Relaxed surfaces of TaMg3N4 (I4/mmm)

Miller indices refer to the conventional cell with roughly a = 4.2 Å, c = 8.7 Å. A slab's termination, or an adsorbate's site, needn't be the most stable one. Unless it was free, the lattice is the bulk crystal's, which may come from another functional.

A (001) slab (18 Mg, 24 N and 6 Ta atoms, net moment 3.4 μB), relaxed in r2SCAN with the first 22 atoms held:
48
Lattice="4.3124 0 0 0 8.6247 0 0 0 28.204" pbc="T T F"
N 2.156 2.156 11.885
N 2.156 6.469 11.885
Mg 2.156 0 12.047
Mg 0 2.156 12.047
Mg 2.156 4.312 12.047
Mg 0 6.469 12.047
N 0 0 12.209
N 0 4.312 12.209
Ta 0 0 14.264
N 2.156 0 14.264
N 0 2.156 14.264
Mg 2.156 2.156 14.264
Ta 0 4.312 14.264
N 2.156 4.312 14.264
N 0 6.469 14.264
Mg 2.156 6.469 14.264
N 0 0 16.319
N 0 4.312 16.319
Mg 2.156 0 16.482
Mg 0 2.156 16.482
Mg 2.156 4.312 16.482
Mg 0 6.469 16.482
N 0 8.616 7.373
Mg 2.156 0.001 7.565
Mg 0 1.99 7.642
N 2.156 2.303 7.64
N 2.156 6.299 7.648
Mg 0 6.616 7.642
Mg 2.156 4.305 7.733
N 0 2.153 9.787
N 2.156 4.285 9.838
N 0 6.448 9.786
N 2.156 8.596 9.762
Ta 2.156 2.199 9.912
Ta 2.156 6.519 9.909
Mg 0 0.005 10.038
Mg 0 4.321 10.143
N 2.156 2.189 16.816
N 2.156 6.426 16.857
Mg 0 0.008 18.529
Mg 0 4.306 18.543
Ta 2.156 2.033 18.662
Ta 2.156 6.676 18.726
N 2.156 0.011 18.809
N 0 2.124 18.834
N 0 6.482 18.828
N 2.156 4.106 19.176
N 2.156 4.963 20.102

A (001) slab (9 Mg, 12 N and 3 Ta atoms, net moment 2.9 μB), relaxed in r2SCAN with the first 8 atoms held:
24
Lattice="4.3124 0 0 0 4.3124 0 0 0 26.1489" pbc="T T F"
Ta 0 0 11.885
N 2.156 0 11.885
N 0 2.156 11.885
Mg 2.156 2.156 11.885
N 0 0 13.94
Mg 2.156 0 14.102
Mg 0 2.156 14.102
N 2.156 2.156 14.264
N 2.156 0 7.411
N 0 2.156 7.411
Mg 0 0 7.501
Ta 2.156 2.156 7.605
N 2.156 2.156 9.483
Mg 2.156 0 9.688
Mg 0 2.156 9.688
N 0 0 9.845
Mg 0 0 16.13
N 2.156 0 16.336
N 0 2.156 16.336
Ta 2.156 2.156 16.285
N 2.156 2.156 18.39
Mg 2.156 0 18.533
Mg 0 2.156 18.533
N 0 0 18.782
